Relaxed crystal structures

Sc2RuCu (Fm-3m), relaxed in r2SCAN:
{"group": "Fm-3m", "cell": {"a": 6.419}, "sites": [["Sc", "8c", 0.25, 0.25, 0.25], ["Ru", "4a", 0, 0, 0], ["Cu", "4b", 0.5, 0.5, 0.5]]}

Ti2RuCu (Fm-3m), relaxed in r2SCAN:
{"group": "Fm-3m", "cell": {"a": 6.125}, "sites": [["Ti", "8c", 0.25, 0.25, 0.25], ["Ru", "4a", 0, 0, 0], ["Cu", "4b", 0.5, 0.5, 0.5]]}

TaVRu2 (Fm-3m), relaxed in r2SCAN:
{"group": "Fm-3m", "cell": {"a": 6.19}, "sites": [["Ru", "8c", 0.25, 0.25, 0.25], ["V", "4a", 0, 0, 0], ["Ta", "4b", 0.5, 0.5, 0.5]]}
